Relaxed structures from a DFT study of an adlayer of Cp on Al-terminated θ-CuAl2(001)

They can include metastable forms and reference structures, such as a clean host or a free molecule. Learned potentials proposed many of the starting structures, and made any amorphous part.

A slab (Al64C15Cu24H15), relaxed in rev-vdW-DF2 with the first 48 atoms held:
118
Lattice="12.0884 0 0 0 12.0884 0 0 0 25" pbc="T T F"
Al 3.979 0.957 6
Al 10.023 0.957 6
Al 0.957 2.065 6
Al 7.001 2.065 6
Al 5.088 3.979 6
Al 11.132 3.979 6
Al 2.065 5.088 6
Al 8.11 5.088 6
Al 3.979 7.001 6
Al 10.023 7.001 6
Al 0.957 8.11 6
Al 7.001 8.11 6
Al 5.088 10.023 6
Al 11.132 10.023 6
Al 2.065 11.132 6
Al 8.11 11.132 6
Cu 0 0 7.218
Cu 6.044 0 7.218
Cu 3.022 3.022 7.218
Cu 9.066 3.022 7.218
Cu 0 6.044 7.218
Cu 6.044 6.044 7.218
Cu 3.022 9.066 7.218
Cu 9.066 9.066 7.218
Al 2.065 0.957 8.435
Al 8.11 0.957 8.435
Al 5.088 2.065 8.435
Al 11.132 2.065 8.435
Al 0.957 3.979 8.435
Al 7.001 3.979 8.435
Al 3.979 5.088 8.435
Al 10.023 5.088 8.435
Al 2.065 7.001 8.435
Al 8.11 7.001 8.435
Al 5.088 8.11 8.435
Al 11.132 8.11 8.435
Al 0.957 10.023 8.435
Al 7.001 10.023 8.435
Al 3.979 11.132 8.435
Al 10.023 11.132 8.435
Cu 0 0 9.653
Cu 6.044 0 9.653
Cu 3.022 3.022 9.653
Cu 9.066 3.022 9.653
Cu 0 6.044 9.653
Cu 6.044 6.044 9.653
Cu 3.022 9.066 9.653
Cu 9.066 9.066 9.653
Al 3.951 0.953 10.786
Al 10.04 0.996 10.806
Al 2.051 5.094 10.794
Al 8.09 5.094 10.796
Al 3.937 7.006 10.795
Al 10.004 7.008 10.796
Al 6.963 8.146 10.782
Al 5.059 10.022 10.834
Al 2.044 11.144 10.792
Al 8.127 11.182 10.816
Al 0.975 2.08 10.916
Al 6.991 2.055 10.94
Al 11.158 3.929 10.852
Al 5.123 3.952 10.875
Al 0.93 8.116 10.932
Al 11.168 10.03 10.9
Cu 0.003 0.072 12.138
Cu 3.045 3.042 12.086
Cu 9.026 3.046 12.135
Cu 12.068 6.025 12.092
Cu 6.011 6.059 12.089
Cu 2.97 9.079 12.142
Cu 9.075 9.117 12.126
Cu 6.042 12.07 12.105
Al 9.942 5.213 13.027
Al 3.829 5.271 13.013
Al 3.873 11.283 13.045
Al 9.845 11.307 13.031
Al 8.048 7.096 13.111
Al 6.892 9.929 13.081
Al 4.923 1.937 13.22
Al 11.005 8.013 13.218
Al 5.003 8.071 13.175
Al 1.162 4.208 13.268
Al 7.269 4.335 13.342
Al 1.986 1.14 13.448
Al 10.774 1.799 13.372
Al 1.942 7.098 13.412
Al 1.258 10.421 13.351
Al 7.953 1.073 13.455
C 5.805 2.394 14.981
C 0.702 3.278 15.003
C 11.922 8.421 14.987
C 11.395 2.624 15.147
C 6.46 3.789 15.139
C 1.012 7.462 15.238
C 0.5 9.803 15.157
C 6.998 1.451 15.259
C 1.643 2.082 15.267
H 10.582 3.317 15.419
H 5.762 4.601 15.403
H 11.917 10.624 15.451
H 6.716 0.446 15.613
H 2.648 2.357 15.622
H 0.734 6.458 15.594
H 5.049 2.274 15.79
H 0.82 4.016 15.829
H 11.157 8.294 15.786
C 1.672 9.555 16.022
C 0.859 1.194 16.148
C 11.624 1.494 16.08
C 7.88 2.236 16.147
C 7.581 3.559 16.082
C 1.96 8.225 16.067
H 2.278 10.343 16.473
H 10.826 0.927 16.563
H 8.135 4.361 16.574
H 2.819 7.783 16.576
H 1.285 0.364 16.714
H 8.706 1.808 16.718

A slab (Al64C15Cu24H15), relaxed in rev-vdW-DF2 with the first 48 atoms held:
118
Lattice="12.0884 0 0 0 12.0884 0 0 0 25" pbc="T T F"
Al 3.979 0.957 6
Al 10.023 0.957 6
Al 0.957 2.065 6
Al 7.001 2.065 6
Al 5.088 3.979 6
Al 11.132 3.979 6
Al 2.065 5.088 6
Al 8.11 5.088 6
Al 3.979 7.001 6
Al 10.023 7.001 6
Al 0.957 8.11 6
Al 7.001 8.11 6
Al 5.088 10.023 6
Al 11.132 10.023 6
Al 2.065 11.132 6
Al 8.11 11.132 6
Cu 0 0 7.218
Cu 6.044 0 7.218
Cu 3.022 3.022 7.218
Cu 9.066 3.022 7.218
Cu 0 6.044 7.218
Cu 6.044 6.044 7.218
Cu 3.022 9.066 7.218
Cu 9.066 9.066 7.218
Al 2.065 0.957 8.435
Al 8.11 0.957 8.435
Al 5.088 2.065 8.435
Al 11.132 2.065 8.435
Al 0.957 3.979 8.435
Al 7.001 3.979 8.435
Al 3.979 5.088 8.435
Al 10.023 5.088 8.435
Al 2.065 7.001 8.435
Al 8.11 7.001 8.435
Al 5.088 8.11 8.435
Al 11.132 8.11 8.435
Al 0.957 10.023 8.435
Al 7.001 10.023 8.435
Al 3.979 11.132 8.435
Al 10.023 11.132 8.435
Cu 0 0 9.653
Cu 6.044 0 9.653
Cu 3.022 3.022 9.653
Cu 9.066 3.022 9.653
Cu 0 6.044 9.653
Cu 6.044 6.044 9.653
Cu 3.022 9.066 9.653
Cu 9.066 9.066 9.653
Al 3.96 0.972 10.796
Al 10.044 0.99 10.813
Al 2.038 5.083 10.782
Al 8.093 5.093 10.791
Al 3.928 6.998 10.772
Al 10.008 7.011 10.825
Al 0.945 8.113 10.832
Al 6.964 8.146 10.785
Al 5.064 10.039 10.84
Al 11.164 10.018 10.837
Al 2.052 11.16 10.811
Al 8.134 11.19 10.806
Al 0.977 2.068 10.94
Al 6.99 2.057 10.926
Al 11.163 3.922 10.862
Al 5.116 3.955 10.886
Cu 9.024 3.019 12.134
Cu 3.041 3.077 12.104
Cu 12.052 6.042 12.125
Cu 5.973 6.059 12.1
Cu 2.999 9.074 12.129
Cu 9.079 9.095 12.129
Cu 6.037 12.081 12.097
Cu 0.018 0.038 12.17
Al 9.911 5.191 13.017
Al 3.73 5.369 13.011
Al 3.811 11.273 13.036
Al 9.864 11.265 13.039
Al 8.04 7.064 13.097
Al 5.081 8.148 13.107
Al 0.939 10.039 13.147
Al 6.964 9.997 13.092
Al 11.128 8.154 13.159
Al 4.854 1.867 13.269
Al 1.136 4.216 13.281
Al 7.223 4.286 13.306
Al 1.985 1.12 13.447
Al 10.767 1.771 13.379
Al 1.788 7.254 13.437
Al 7.94 1.049 13.453
C 5.783 2.349 14.997
C 0.686 3.257 15.008
C 6.416 3.757 15.112
C 11.386 2.588 15.158
C 7.001 1.435 15.266
C 1.637 2.066 15.263
H 10.566 3.273 15.429
H 5.708 4.566 15.357
H 6.745 0.429 15.638
H 2.644 2.348 15.611
C 1.323 7.713 15.616
H 11.643 6.322 15.691
C 12.022 7.343 15.683
H 5.055 2.232 15.832
H 0.803 3.989 15.841
C 11.249 8.511 15.752
C 1.364 9.153 15.765
C 0.055 9.631 15.828
H 10.165 8.554 15.858
H 2.274 9.746 15.855
H 11.847 10.675 15.922
H 2.129 7.056 15.953
C 11.631 1.464 16.096
C 7.875 2.25 16.136
C 7.548 3.566 16.051
C 0.868 1.173 16.154
H 8.091 4.387 16.525
H 10.837 0.898 16.588
H 1.311 0.348 16.717
H 8.713 1.849 16.707

A slab (Al64C15Cu24H15), relaxed in rev-vdW-DF2 with the first 48 atoms held:
118
Lattice="12.0884 0 0 0 12.0884 0 0 0 25" pbc="T T F"
Al 3.979 0.957 6
Al 10.023 0.957 6
Al 0.957 2.065 6
Al 7.001 2.065 6
Al 5.088 3.979 6
Al 11.132 3.979 6
Al 2.065 5.088 6
Al 8.11 5.088 6
Al 3.979 7.001 6
Al 10.023 7.001 6
Al 0.957 8.11 6
Al 7.001 8.11 6
Al 5.088 10.023 6
Al 11.132 10.023 6
Al 2.065 11.132 6
Al 8.11 11.132 6
Cu 0 0 7.218
Cu 6.044 0 7.218
Cu 3.022 3.022 7.218
Cu 9.066 3.022 7.218
Cu 0 6.044 7.218
Cu 6.044 6.044 7.218
Cu 3.022 9.066 7.218
Cu 9.066 9.066 7.218
Al 2.065 0.957 8.435
Al 8.11 0.957 8.435
Al 5.088 2.065 8.435
Al 11.132 2.065 8.435
Al 0.957 3.979 8.435
Al 7.001 3.979 8.435
Al 3.979 5.088 8.435
Al 10.023 5.088 8.435
Al 2.065 7.001 8.435
Al 8.11 7.001 8.435
Al 5.088 8.11 8.435
Al 11.132 8.11 8.435
Al 0.957 10.023 8.435
Al 7.001 10.023 8.435
Al 3.979 11.132 8.435
Al 10.023 11.132 8.435
Cu 0 0 9.653
Cu 6.044 0 9.653
Cu 3.022 3.022 9.653
Cu 9.066 3.022 9.653
Cu 0 6.044 9.653
Cu 6.044 6.044 9.653
Cu 3.022 9.066 9.653
Cu 9.066 9.066 9.653
Al 3.914 0.936 10.792
Al 10.011 0.967 10.793
Al 6.957 2.105 10.774
Al 5.068 3.995 10.823
Al 2.062 5.121 10.793
Al 8.117 5.147 10.801
Al 3.971 7.025 10.808
Al 10.04 7.036 10.808
Al 2.025 11.107 10.804
Al 8.105 11.142 10.79
Al 0.953 2.075 10.937
Al 11.155 3.953 10.878
Al 0.954 8.1 10.926
Al 6.99 8.114 10.947
Al 5.098 9.983 10.902
Al 11.174 9.987 10.866
Cu 5.987 0.006 12.091
Cu 12.061 0.034 12.133
Cu 3.017 3.026 12.1
Cu 9.047 3.062 12.092
Cu 6.021 6.045 12.101
Cu 12.067 6.036 12.093
Cu 9.061 9.064 12.147
Cu 2.993 9.057 12.155
Al 3.844 5.197 13.048
Al 9.843 5.25 13.018
Al 9.91 11.215 13.035
Al 3.8 11.322 13.019
Al 8.019 1.017 13.091
Al 5.096 2.097 13.105
Al 6.957 3.964 13.102
Al 1.096 4.165 13.236
Al 7.156 10.243 13.236
Al 10.795 1.816 13.323
Al 1.21 10.353 13.341
Al 1.917 7.08 13.433
Al 7.956 7.092 13.439
Al 4.787 7.847 13.362
Al 10.846 7.852 13.363
Al 1.94 1.113 13.455
C 0.635 3.267 14.989
C 11.882 8.339 15.038
C 5.81 8.355 15.038
C 11.32 2.626 15.128
C 0.442 9.739 15.144
C 6.44 9.767 15.099
C 1.56 2.058 15.263
C 1.006 7.412 15.266
C 7.045 7.458 15.266
H 10.51 3.33 15.379
H 5.744 10.581 15.358
H 11.844 10.553 15.431
H 2.566 2.324 15.626
H 0.758 6.406 15.638
H 6.825 6.45 15.653
H 0.758 4.01 15.81
H 11.177 8.229 15.893
H 5.116 8.251 15.902
C 1.618 9.532 16.022
C 7.623 9.604 15.976
C 0.758 1.182 16.142
C 11.528 1.5 16.069
C 1.933 8.211 16.09
C 7.962 8.29 16.07
H 8.187 10.437 16.4
H 2.204 10.342 16.462
H 10.715 0.954 16.553
H 2.798 7.796 16.613
H 8.836 7.901 16.597
H 1.171 0.349 16.713

A slab (Al64C15Cu24H15), relaxed in rev-vdW-DF2 with the first 48 atoms held:
118
Lattice="12.0884 0 0 0 12.0884 0 0 0 25" pbc="T T F"
Al 3.979 0.957 6
Al 10.023 0.957 6
Al 0.957 2.065 6
Al 7.001 2.065 6
Al 5.088 3.979 6
Al 11.132 3.979 6
Al 2.065 5.088 6
Al 8.11 5.088 6
Al 3.979 7.001 6
Al 10.023 7.001 6
Al 0.957 8.11 6
Al 7.001 8.11 6
Al 5.088 10.023 6
Al 11.132 10.023 6
Al 2.065 11.132 6
Al 8.11 11.132 6
Cu 0 0 7.218
Cu 6.044 0 7.218
Cu 3.022 3.022 7.218
Cu 9.066 3.022 7.218
Cu 0 6.044 7.218
Cu 6.044 6.044 7.218
Cu 3.022 9.066 7.218
Cu 9.066 9.066 7.218
Al 2.065 0.957 8.435
Al 8.11 0.957 8.435
Al 5.088 2.065 8.435
Al 11.132 2.065 8.435
Al 0.957 3.979 8.435
Al 7.001 3.979 8.435
Al 3.979 5.088 8.435
Al 10.023 5.088 8.435
Al 2.065 7.001 8.435
Al 8.11 7.001 8.435
Al 5.088 8.11 8.435
Al 11.132 8.11 8.435
Al 0.957 10.023 8.435
Al 7.001 10.023 8.435
Al 3.979 11.132 8.435
Al 10.023 11.132 8.435
Cu 0 0 9.653
Cu 6.044 0 9.653
Cu 3.022 3.022 9.653
Cu 9.066 3.022 9.653
Cu 0 6.044 9.653
Cu 6.044 6.044 9.653
Cu 3.022 9.066 9.653
Cu 9.066 9.066 9.653
Al 3.976 0.986 10.781
Al 10 0.964 10.802
Al 0.953 2.07 10.829
Al 5.136 3.937 10.849
Al 11.143 3.946 10.842
Al 2.047 5.099 10.83
Al 8.094 5.086 10.797
Al 3.967 7.019 10.795
Al 9.978 6.99 10.798
Al 0.922 8.138 10.798
Al 2.065 11.169 10.79
Al 8.096 11.155 10.783
Al 7.008 2.057 10.928
Al 6.986 8.117 10.913
Al 5.111 10.009 10.893
Al 11.104 10.028 10.854
Cu 5.985 0.025 12.088
Cu 3.022 3.057 12.127
Cu 12.065 6.029 12.129
Cu 6.032 6.051 12.076
Cu 3.03 9.131 12.139
Cu 9.024 9.069 12.137
Cu 12.083 12.086 12.136
Cu 9.049 3.006 12.163
Al 3.881 5.204 13.01
Al 9.887 5.261 13.033
Al 9.872 11.321 13.034
Al 3.698 11.379 13.018
Al 11.127 2.07 13.142
Al 2.014 7.067 13.111
Al 0.857 9.95 13.085
Al 0.916 3.986 13.174
Al 11.071 8.078 13.153
Al 4.812 1.857 13.32
Al 7.244 4.282 13.299
Al 4.867 7.911 13.296
Al 7.219 10.338 13.27
Al 1.806 1.233 13.429
Al 7.978 7.127 13.424
Al 7.939 1.081 13.454
C 5.794 2.36 15.023
C 5.838 8.398 15.011
C 6.428 3.769 15.112
C 6.444 9.816 15.1
C 7.024 1.457 15.28
C 7.078 7.513 15.259
H 5.728 10.614 15.35
H 5.718 4.579 15.352
C 1.296 1.684 15.634
H 6.78 0.458 15.669
C 1.745 3.045 15.678
H 2.785 3.367 15.688
C 0.619 3.889 15.711
H 6.858 6.514 15.662
C 11.943 1.724 15.764
C 11.539 3.059 15.803
H 0.64 4.974 15.821
H 11.3 0.851 15.87
H 5.089 2.247 15.88
H 10.513 3.415 15.881
H 5.12 8.271 15.853
H 1.907 0.837 15.956
C 7.62 9.664 15.985
C 7.9 2.281 16.14
C 7.564 3.594 16.053
C 7.982 8.354 16.067
H 8.172 10.501 16.418
H 8.099 4.423 16.521
H 8.864 7.977 16.589
H 8.744 1.881 16.707

A slab (Al64C20Cu24H20), relaxed in rev-vdW-DF2 with the first 48 atoms held:
128
Lattice="12.0884 0 0 0 12.0884 0 0 0 25" pbc="T T F"
Al 3.979 0.957 6
Al 10.023 0.957 6
Al 0.957 2.065 6
Al 7.001 2.065 6
Al 5.088 3.979 6
Al 11.132 3.979 6
Al 2.065 5.088 6
Al 8.11 5.088 6
Al 3.979 7.001 6
Al 10.023 7.001 6
Al 0.957 8.11 6
Al 7.001 8.11 6
Al 5.088 10.023 6
Al 11.132 10.023 6
Al 2.065 11.132 6
Al 8.11 11.132 6
Cu 0 0 7.218
Cu 6.044 0 7.218
Cu 3.022 3.022 7.218
Cu 9.066 3.022 7.218
Cu 0 6.044 7.218
Cu 6.044 6.044 7.218
Cu 3.022 9.066 7.218
Cu 9.066 9.066 7.218
Al 2.065 0.957 8.435
Al 8.11 0.957 8.435
Al 5.088 2.065 8.435
Al 11.132 2.065 8.435
Al 0.957 3.979 8.435
Al 7.001 3.979 8.435
Al 3.979 5.088 8.435
Al 10.023 5.088 8.435
Al 2.065 7.001 8.435
Al 8.11 7.001 8.435
Al 5.088 8.11 8.435
Al 11.132 8.11 8.435
Al 0.957 10.023 8.435
Al 7.001 10.023 8.435
Al 3.979 11.132 8.435
Al 10.023 11.132 8.435
Cu 0 0 9.653
Cu 6.044 0 9.653
Cu 3.022 3.022 9.653
Cu 9.066 3.022 9.653
Cu 0 6.044 9.653
Cu 6.044 6.044 9.653
Cu 3.022 9.066 9.653
Cu 9.066 9.066 9.653
Al 3.94 0.95 10.776
Al 10.02 0.99 10.796
Al 2.071 5.126 10.776
Al 8.075 5.09 10.796
Al 3.976 7.035 10.796
Al 9.984 6.995 10.776
Al 2.031 11.134 10.796
Al 8.115 11.17 10.776
Al 0.954 2.093 10.921
Al 6.972 2.068 10.921
Al 11.13 3.944 10.879
Al 5.121 3.98 10.879
Al 0.928 8.112 10.921
Al 6.998 8.137 10.921
Al 5.086 9.989 10.879
Al 11.165 10.024 10.879
Cu 12.071 0.069 12.137
Cu 8.997 3.037 12.137
Cu 3.03 3.051 12.084
Cu 12.057 6.035 12.084
Cu 6.027 6.113 12.137
Cu 2.953 9.081 12.137
Cu 9.074 9.096 12.084
Cu 6.013 12.08 12.084
Al 3.795 5.24 13.011
Al 9.868 5.268 13.011
Al 3.823 11.312 13.011
Al 9.839 11.284 13.011
Al 4.89 1.929 13.223
Al 1.086 4.169 13.218
Al 10.934 7.973 13.223
Al 7.13 10.213 13.218
Al 1.958 1.143 13.446
Al 7.92 1.062 13.447
Al 10.743 1.79 13.365
Al 7.27 4.361 13.361
Al 1.876 7.106 13.446
Al 8.002 7.187 13.446
Al 4.699 7.834 13.365
Al 1.226 10.405 13.361
C 5.783 2.364 14.982
C 0.653 3.278 14.98
C 11.828 8.409 14.982
C 6.698 9.323 14.98
C 11.354 2.615 15.142
C 6.446 3.753 15.14
C 5.31 8.659 15.142
C 0.402 9.797 15.14
C 6.968 1.412 15.259
C 1.608 2.096 15.258
C 0.924 7.456 15.258
C 7.652 8.14 15.258
H 10.535 3.303 15.408
H 5.759 4.572 15.405
H 4.491 9.347 15.408
H 11.803 10.617 15.405
H 6.68 0.408 15.611
H 2.611 2.385 15.608
H 0.636 6.453 15.611
H 8.655 8.43 15.608
H 5.028 2.249 15.793
H 0.77 4.036 15.788
H 11.072 8.293 15.793
H 6.814 10.081 15.788
C 0.834 1.204 16.142
C 11.595 1.491 16.076
C 7.86 2.188 16.141
C 7.571 3.514 16.073
C 6.878 7.248 16.142
C 5.551 7.535 16.076
C 1.816 8.232 16.141
C 1.528 9.559 16.072
H 10.803 0.918 16.561
H 8.145 4.308 16.556
H 4.759 6.962 16.561
H 2.101 10.352 16.555
H 1.269 0.382 16.712
H 8.683 1.754 16.71
H 7.313 6.426 16.712
H 2.64 7.799 16.71

A slab (Al64C20Cu24H20), relaxed in rev-vdW-DF2 with the first 48 atoms held:
128
Lattice="12.0884 0 0 0 12.0884 0 0 0 25" pbc="T T F"
Al 3.979 0.957 6
Al 10.023 0.957 6
Al 0.957 2.065 6
Al 7.001 2.065 6
Al 5.088 3.979 6
Al 11.132 3.979 6
Al 2.065 5.088 6
Al 8.11 5.088 6
Al 3.979 7.001 6
Al 10.023 7.001 6
Al 0.957 8.11 6
Al 7.001 8.11 6
Al 5.088 10.023 6
Al 11.132 10.023 6
Al 2.065 11.132 6
Al 8.11 11.132 6
Cu 0 0 7.218
Cu 6.044 0 7.218
Cu 3.022 3.022 7.218
Cu 9.066 3.022 7.218
Cu 0 6.044 7.218
Cu 6.044 6.044 7.218
Cu 3.022 9.066 7.218
Cu 9.066 9.066 7.218
Al 2.065 0.957 8.435
Al 8.11 0.957 8.435
Al 5.088 2.065 8.435
Al 11.132 2.065 8.435
Al 0.957 3.979 8.435
Al 7.001 3.979 8.435
Al 3.979 5.088 8.435
Al 10.023 5.088 8.435
Al 2.065 7.001 8.435
Al 8.11 7.001 8.435
Al 5.088 8.11 8.435
Al 11.132 8.11 8.435
Al 0.957 10.023 8.435
Al 7.001 10.023 8.435
Al 3.979 11.132 8.435
Al 10.023 11.132 8.435
Cu 0 0 9.653
Cu 6.044 0 9.653
Cu 3.022 3.022 9.653
Cu 9.066 3.022 9.653
Cu 0 6.044 9.653
Cu 6.044 6.044 9.653
Cu 3.022 9.066 9.653
Cu 9.066 9.066 9.653
Al 3.95 0.966 10.781
Al 10.021 0.977 10.808
Al 2.052 5.112 10.763
Al 8.09 5.102 10.783
Al 3.957 7.022 10.769
Al 9.996 7.013 10.801
Al 0.938 8.127 10.823
Al 11.146 10.014 10.844
Al 2.034 11.146 10.814
Al 8.113 11.162 10.787
Al 0.953 2.08 10.949
Al 6.988 2.066 10.903
Al 11.135 3.949 10.905
Al 5.112 3.957 10.867
Al 6.986 8.114 10.935
Al 5.106 10.001 10.889
Cu 6.014 0.016 12.074
Cu 9.014 3.026 12.135
Cu 3.027 3.07 12.099
Cu 5.974 6.063 12.083
Cu 12.048 6.065 12.115
Cu 3 9.089 12.127
Cu 12.087 0.035 12.18
Cu 9.035 9.055 12.165
Al 3.728 5.302 12.997
Al 9.825 5.31 13.009
Al 3.76 11.314 13.001
Al 9.861 11.261 13.039
Al 1.07 4.19 13.218
Al 11.122 8.152 13.155
Al 0.931 10.051 13.192
Al 4.813 1.843 13.289
Al 7.2 4.282 13.282
Al 4.775 7.88 13.318
Al 7.156 10.273 13.253
Al 10.76 1.783 13.38
Al 1.787 7.249 13.432
Al 1.945 1.147 13.477
Al 7.915 1.083 13.458
Al 7.898 7.131 13.467
C 5.755 2.35 15.003
C 0.641 3.306 14.98
C 5.732 8.389 15.025
C 6.369 3.766 15.088
C 6.36 9.801 15.089
C 11.352 2.622 15.158
C 6.99 1.461 15.281
C 1.61 2.14 15.276
H 5.645 4.567 15.313
C 6.968 7.499 15.291
H 5.648 10.614 15.308
H 10.522 3.305 15.402
H 2.617 2.45 15.598
C 1.315 7.624 15.612
H 6.751 0.462 15.678
H 6.735 6.497 15.681
C 11.961 7.559 15.731
C 1.663 9.018 15.727
H 5.035 2.238 15.846
H 0.748 4.073 15.783
H 11.379 6.639 15.788
C 11.464 8.86 15.813
H 2.679 9.411 15.76
C 0.485 9.771 15.79
H 1.974 6.816 15.942
H 5.027 8.284 15.883
H 10.416 9.145 15.901
H 0.414 10.851 15.903
C 7.501 3.612 16.034
C 7.492 9.648 16.037
C 11.617 1.546 16.145
C 7.851 2.303 16.138
C 7.831 8.336 16.149
C 0.86 1.286 16.218
H 8.03 4.449 16.497
H 8.022 10.486 16.496
H 10.835 0.989 16.668
H 8.695 1.925 16.715
H 8.665 7.944 16.736
H 1.323 0.516 16.838

A slab (Al64C20Cu24H20), relaxed in rev-vdW-DF2 with the first 48 atoms held:
128
Lattice="12.0884 0 0 0 12.0884 0 0 0 25" pbc="T T F"
Al 3.979 0.957 6
Al 10.023 0.957 6
Al 0.957 2.065 6
Al 7.001 2.065 6
Al 5.088 3.979 6
Al 11.132 3.979 6
Al 2.065 5.088 6
Al 8.11 5.088 6
Al 3.979 7.001 6
Al 10.023 7.001 6
Al 0.957 8.11 6
Al 7.001 8.11 6
Al 5.088 10.023 6
Al 11.132 10.023 6
Al 2.065 11.132 6
Al 8.11 11.132 6
Cu 0 0 7.218
Cu 6.044 0 7.218
Cu 3.022 3.022 7.218
Cu 9.066 3.022 7.218
Cu 0 6.044 7.218
Cu 6.044 6.044 7.218
Cu 3.022 9.066 7.218
Cu 9.066 9.066 7.218
Al 2.065 0.957 8.435
Al 8.11 0.957 8.435
Al 5.088 2.065 8.435
Al 11.132 2.065 8.435
Al 0.957 3.979 8.435
Al 7.001 3.979 8.435
Al 3.979 5.088 8.435
Al 10.023 5.088 8.435
Al 2.065 7.001 8.435
Al 8.11 7.001 8.435
Al 5.088 8.11 8.435
Al 11.132 8.11 8.435
Al 0.957 10.023 8.435
Al 7.001 10.023 8.435
Al 3.979 11.132 8.435
Al 10.023 11.132 8.435
Cu 0 0 9.653
Cu 6.044 0 9.653
Cu 3.022 3.022 9.653
Cu 9.066 3.022 9.653
Cu 0 6.044 9.653
Cu 6.044 6.044 9.653
Cu 3.022 9.066 9.653
Cu 9.066 9.066 9.653
Al 3.937 0.952 10.773
Al 10.013 0.976 10.792
Al 2.057 5.121 10.782
Al 8.094 5.113 10.78
Al 3.967 7.031 10.799
Al 10.008 7.015 10.791
Al 2.033 11.131 10.792
Al 8.109 11.161 10.776
Al 0.946 2.084 10.921
Al 6.975 2.07 10.914
Al 11.131 3.946 10.881
Al 5.109 3.962 10.864
Al 0.931 8.116 10.935
Al 6.985 8.123 10.919
Al 5.095 9.993 10.881
Al 11.153 10.01 10.901
Cu 5.998 0.016 12.07
Cu 12.055 0.055 12.137
Cu 3.021 3.034 12.088
Cu 9.002 3.029 12.128
Cu 12.043 6.037 12.09
Cu 6 6.071 12.078
Cu 9.041 9.068 12.142
Cu 2.988 9.059 12.155
Al 3.794 5.227 13.003
Al 9.84 5.256 13.015
Al 3.797 11.295 13.004
Al 9.818 11.284 13.019
Al 1.066 4.151 13.21
Al 7.116 10.238 13.205
Al 4.819 1.855 13.279
Al 7.174 4.262 13.265
Al 10.846 7.883 13.334
Al 1.171 10.333 13.308
Al 1.928 1.118 13.449
Al 10.731 1.775 13.37
Al 1.883 7.088 13.435
Al 7.928 7.132 13.444
Al 4.747 7.816 13.389
Al 7.896 1.078 13.457
C 5.742 2.354 15.004
C 0.637 3.264 14.977
C 5.78 8.354 15.048
C 11.851 8.359 15.029
C 11.335 2.608 15.144
C 6.367 3.766 15.087
C 0.422 9.753 15.131
C 6.375 9.78 15.068
C 6.97 1.456 15.279
C 1.586 2.078 15.259
H 5.652 4.574 15.318
C 0.966 7.423 15.265
C 7.042 7.497 15.285
H 5.654 10.581 15.303
H 10.52 3.301 15.405
H 11.833 10.575 15.409
H 2.591 2.366 15.607
H 0.711 6.418 15.636
H 6.726 0.459 15.674
H 6.852 6.499 15.704
H 5.018 2.246 15.844
H 0.759 4.025 15.781
H 5.099 8.252 15.924
H 11.135 8.256 15.875
C 7.504 3.605 16.026
C 1.596 9.541 16.009
C 7.561 9.674 15.95
C 11.574 1.489 16.087
C 7.841 2.292 16.13
C 1.899 8.217 16.086
C 7.938 8.372 16.069
C 0.81 1.196 16.152
H 2.19 10.347 16.445
H 8.103 10.53 16.357
H 8.042 4.436 16.485
H 10.781 0.923 16.58
H 2.759 7.797 16.612
H 8.824 8.02 16.601
H 1.243 0.374 16.725
H 8.684 1.908 16.706
